Relaxed structures: P-3m1 MgBr2(0001) on P21/m ZrSe3(001)

10 cells of MgBr2(0001) on 6 of ZrSe3(001), with [1-100] along [1-10]; the film is strained by −0.2% and −3.3% in the plane and +1.3% along its normal. The learned potential PET-MAD placed the film on the substrate, for up to three pairs of terminations. DFT then relaxed up to 6 Å on each side of the interface, with the rest of the substrate held and the rest of the film rigid, and the same atoms of each slab alone.

The interface (60 Br, 30 Mg, 108 Se and 36 Zr atoms), relaxed in r2SCAN+rVV10:
234
Lattice="3.761 5.4177 0 -15.044 10.8353 0 0 0 57.6" pbc="T T F"
Se -2.828 2.155 6.615
Se 0.933 2.155 6.615
Se -6.58 5.232 6.59
Se -2.819 5.232 6.59
Se 0.942 5.232 6.59
Se -10.35 7.573 6.615
Se -6.589 7.573 6.615
Se -2.828 7.573 6.615
Se -14.102 10.65 6.59
Se -10.341 10.65 6.59
Se -6.58 10.65 6.59
Se -10.35 12.99 6.615
Zr -0.943 0.978 8.235
Zr -8.465 6.396 8.235
Zr -4.704 6.396 8.235
Zr -0.943 6.396 8.235
Zr -12.226 11.813 8.235
Zr -8.465 11.813 8.235
Se -4.701 3.69 9.222
Se -0.94 3.69 9.222
Se -12.223 9.107 9.222
Se -8.462 9.107 9.222
Se -4.701 9.107 9.222
Se -12.223 14.525 9.222
Se -6.583 6.395 10.218
Se -2.822 6.395 10.218
Se 0.939 6.395 10.218
Se -14.105 11.813 10.218
Se -10.344 11.813 10.218
Se -6.583 11.813 10.218
Zr -2.821 3.688 11.204
Zr 0.94 3.688 11.204
Zr -10.343 9.106 11.204
Zr -6.582 9.106 11.204
Zr -2.821 9.106 11.204
Zr -10.343 14.524 11.204
Se -0.94 2.49 12.808
Se -8.462 7.907 12.808
Se -4.701 7.907 12.808
Se -0.94 7.907 12.808
Se -12.223 13.325 12.808
Se -8.462 13.325 12.808
Se -4.701 4.844 12.866
Se -0.94 4.844 12.866
Se 2.821 4.844 12.866
Se -12.223 10.261 12.866
Se -8.462 10.261 12.866
Se -4.701 10.261 12.866
Se -6.582 6.474 16.045
Se -2.821 6.474 16.045
Se 0.94 6.474 16.045
Se -14.104 11.892 16.045
Se -10.343 11.892 16.045
Se -6.582 11.892 16.045
Se -2.821 3.41 16.102
Se 0.94 3.41 16.102
Se -10.343 8.828 16.102
Se -6.582 8.828 16.102
Se -2.821 8.828 16.102
Se -10.343 14.245 16.102
Zr -0.94 2.211 17.707
Zr -8.462 7.629 17.707
Zr -4.701 7.629 17.707
Zr -0.94 7.629 17.707
Zr -12.223 13.047 17.707
Zr -8.462 13.047 17.707
Se -4.701 4.924 18.679
Se -0.94 4.924 18.679
Se 2.821 4.924 18.679
Se -12.223 10.342 18.679
Se -8.462 10.342 18.679
Se -4.701 10.342 18.679
Se -2.821 2.209 19.695
Se 0.94 2.209 19.695
Se -10.343 7.627 19.695
Se -6.582 7.627 19.695
Se -2.821 7.627 19.695
Se -10.343 13.045 19.695
Zr -6.582 4.922 20.668
Zr -2.821 4.922 20.668
Zr 0.94 4.922 20.668
Zr -14.104 10.34 20.668
Zr -10.343 10.34 20.668
Zr -6.582 10.34 20.668
Se -4.701 3.724 22.272
Se -0.94 3.724 22.272
Se -4.701 6.078 22.33
Se -0.94 6.078 22.33
Se 2.821 6.078 22.33
Se -12.223 9.141 22.272
Se -8.462 9.141 22.272
Se -4.701 9.141 22.272
Se -12.223 11.495 22.33
Se -8.462 11.495 22.33
Se -4.701 11.495 22.33
Se -12.223 14.559 22.272
Se -2.821 2.29 25.509
Se 0.94 2.29 25.509
Se -10.343 7.708 25.509
Se -6.582 7.708 25.509
Se -2.821 7.708 25.509
Se -10.343 13.125 25.509
Se -2.821 4.644 25.566
Se 0.94 4.644 25.566
Se -10.343 10.062 25.566
Se -6.582 10.062 25.566
Se -2.821 10.062 25.566
Se -10.343 15.479 25.566
Zr -4.701 3.445 27.171
Zr -0.94 3.445 27.171
Zr -12.223 8.863 27.171
Zr -8.462 8.863 27.171
Zr -4.701 8.863 27.171
Zr -12.223 14.281 27.171
Se -0.939 0.738 28.137
Se -8.46 6.158 28.139
Se -4.697 6.156 28.141
Se -0.943 6.155 28.138
Se -12.224 11.575 28.142
Se -8.464 11.572 28.142
Se -2.821 3.444 29.156
Se 0.941 3.443 29.157
Se -10.34 8.861 29.158
Se -6.583 8.863 29.158
Se -2.818 8.862 29.157
Se -10.346 14.279 29.158
Zr 0.939 6.15 30.119
Zr -6.575 6.16 30.125
Zr -2.817 6.152 30.13
Zr -14.109 11.576 30.128
Zr -10.346 11.57 30.129
Zr -6.58 11.57 30.125
Se -0.959 1.912 31.749
Se -12.234 10.384 31.734
Se -4.686 10.382 31.72
Se -8.465 12.754 31.733
Se -4.704 4.978 31.762
Se -0.935 4.976 31.758
Se 2.817 4.981 31.757
Se -8.462 7.312 31.777
Se -4.69 7.327 31.764
Se -0.929 7.325 31.755
Se -8.458 10.405 31.78
Se -12.227 12.733 31.786
Br 0.392 2.137 35.238
Br -2.676 4.309 35.185
Br 0.744 5.934 35.192
Br -2.326 8.116 35.217
Br -5.716 6.488 35.281
Br -5.33 10.283 35.338
Br -11.259 14.596 35.289
Br -8.687 8.659 35.371
Br -11.643 10.814 35.355
Br -8.282 12.441 35.387
Mg -1.784 2.329 36.717
Mg -4.807 4.484 36.745
Mg -1.417 6.115 36.704
Mg 1.61 3.958 36.755
Mg -4.432 8.277 36.803
Mg -13.812 11.003 36.818
Mg -7.816 6.653 36.86
Mg -10.807 8.83 36.91
Mg -7.433 10.447 36.906
Mg -10.43 12.628 36.879
Br -0.552 4.137 38.246
Br -0.166 7.908 38.243
Br 2.825 5.776 38.286
Br -3.536 6.271 38.272
Br -3.155 10.06 38.329
Br -12.598 12.828 38.344
Br -6.54 8.44 38.381
Br -9.57 10.641 38.425
Br -6.171 12.249 38.419
Br -9.206 14.449 38.392
Br 0.292 2.132 41.626
Br -2.717 4.3 41.626
Br 0.668 5.925 41.626
Br -5.726 6.467 41.626
Br -2.341 8.092 41.626
Br -8.735 8.634 41.626
Br -5.35 10.259 41.626
Br -11.744 10.801 41.626
Br -8.359 12.426 41.626
Br -11.368 14.593 41.626
Mg -1.846 2.311 43.146
Mg 1.539 3.936 43.146
Mg -4.855 4.478 43.146
Mg -1.47 6.103 43.146
Mg -7.863 6.645 43.146
Mg -4.478 8.27 43.146
Mg -10.872 8.812 43.146
Mg -7.487 10.437 43.146
Mg -13.881 10.979 43.146
Mg -10.496 12.604 43.146
Br -0.598 4.116 44.666
Br 2.787 5.741 44.666
Br -3.607 6.283 44.666
Br -0.222 7.908 44.666
Br -6.615 8.45 44.666
Br -3.23 10.075 44.666
Br -9.624 10.617 44.666
Br -6.239 12.242 44.666
Br -12.633 12.784 44.666
Br -9.248 14.409 44.666
Br 0.265 2.129 47.976
Br -2.744 4.296 47.976
Br 0.641 5.921 47.976
Br -5.753 6.463 47.976
Br -2.368 8.088 47.976
Br -8.761 8.63 47.976
Br -5.377 10.255 47.976
Br -11.77 10.797 47.976
Br -8.385 12.423 47.976
Br -11.394 14.59 47.976
Mg -1.872 2.307 49.498
Mg 1.512 3.932 49.498
Mg -4.881 4.474 49.498
Mg -1.496 6.099 49.498
Mg -7.89 6.641 49.498
Mg -4.505 8.266 49.498
Mg -10.899 8.808 49.498
Mg -7.514 10.433 49.498
Mg -13.908 10.975 49.498
Mg -10.523 12.6 49.498
Br -0.63 4.11 51.026
Br 2.755 5.736 51.026
Br -3.639 6.277 51.026
Br -0.254 7.903 51.026
Br -6.647 8.444 51.026
Br -3.262 10.07 51.026
Br -9.656 10.611 51.026
Br -6.271 12.237 51.026
Br -12.665 12.778 51.026
Br -9.28 14.404 51.026

The strained slab of P-3m1 MgBr2(0001) alone (60 Br and 30 Mg atoms), relaxed in r2SCAN+rVV10:
90
Lattice="3.761 5.4177 0 -15.044 10.8353 0 0 0 28.8" pbc="T T F"
Br 0.34 2.134 6.528
Br -2.667 4.301 6.529
Br 0.715 5.926 6.529
Br -5.676 6.47 6.528
Br -2.292 8.093 6.528
Br -8.684 8.636 6.528
Br -5.3 10.262 6.528
Br -11.696 10.801 6.527
Br -8.311 12.427 6.53
Br -11.321 14.592 6.529
Mg -1.802 2.314 8.056
Mg 1.582 3.939 8.055
Mg -4.809 4.481 8.056
Mg -1.426 6.107 8.056
Mg -7.817 6.649 8.056
Mg -4.433 8.275 8.056
Mg -10.827 8.816 8.056
Mg -7.441 10.441 8.056
Mg -13.838 10.981 8.055
Mg -10.453 12.606 8.054
Br -0.556 4.116 9.577
Br 2.83 5.74 9.577
Br -3.564 6.283 9.577
Br -0.178 7.908 9.579
Br -6.571 8.45 9.576
Br -3.186 10.075 9.578
Br -9.58 10.616 9.577
Br -6.194 12.242 9.577
Br -12.591 12.782 9.575
Br -9.206 14.407 9.575
Br 0.291 2.122 12.873
Br -2.718 4.289 12.873
Br 0.667 5.914 12.873
Br -5.727 6.456 12.873
Br -2.342 8.081 12.873
Br -8.736 8.623 12.873
Br -5.351 10.248 12.873
Br -11.744 10.79 12.873
Br -8.359 12.415 12.873
Br -11.368 14.582 12.873
Mg -1.846 2.3 14.393
Mg 1.539 3.925 14.393
Mg -4.855 4.467 14.393
Mg -1.47 6.092 14.393
Mg -7.864 6.634 14.393
Mg -4.479 8.259 14.393
Mg -10.873 8.801 14.393
Mg -7.488 10.427 14.393
Mg -13.882 10.968 14.393
Mg -10.497 12.594 14.393
Br -0.598 4.105 15.912
Br 2.787 5.73 15.912
Br -3.607 6.272 15.912
Br -0.222 7.897 15.912
Br -6.616 8.439 15.912
Br -3.231 10.065 15.912
Br -9.625 10.606 15.912
Br -6.24 12.232 15.912
Br -12.634 12.773 15.912
Br -9.249 14.399 15.912
Br 0.264 2.118 19.223
Br -2.744 4.285 19.223
Br 0.641 5.911 19.223
Br -5.753 6.452 19.223
Br -2.368 8.078 19.223
Br -8.762 8.62 19.223
Br -5.377 10.245 19.223
Br -11.771 10.787 19.223
Br -8.386 12.412 19.223
Br -11.395 14.579 19.223
Mg -1.873 2.296 20.745
Mg 1.512 3.921 20.745
Mg -4.882 4.463 20.745
Mg -1.497 6.088 20.745
Mg -7.891 6.63 20.745
Mg -4.506 8.255 20.745
Mg -10.899 8.797 20.745
Mg -7.514 10.422 20.745
Mg -13.908 10.964 20.745
Mg -10.523 12.59 20.745
Br -0.63 4.099 22.273
Br 2.755 5.725 22.273
Br -3.639 6.267 22.273
Br -0.254 7.892 22.273
Br -6.648 8.434 22.273
Br -3.263 10.059 22.273
Br -9.657 10.601 22.273
Br -6.272 12.226 22.273
Br -12.665 12.768 22.273
Br -9.281 14.393 22.273
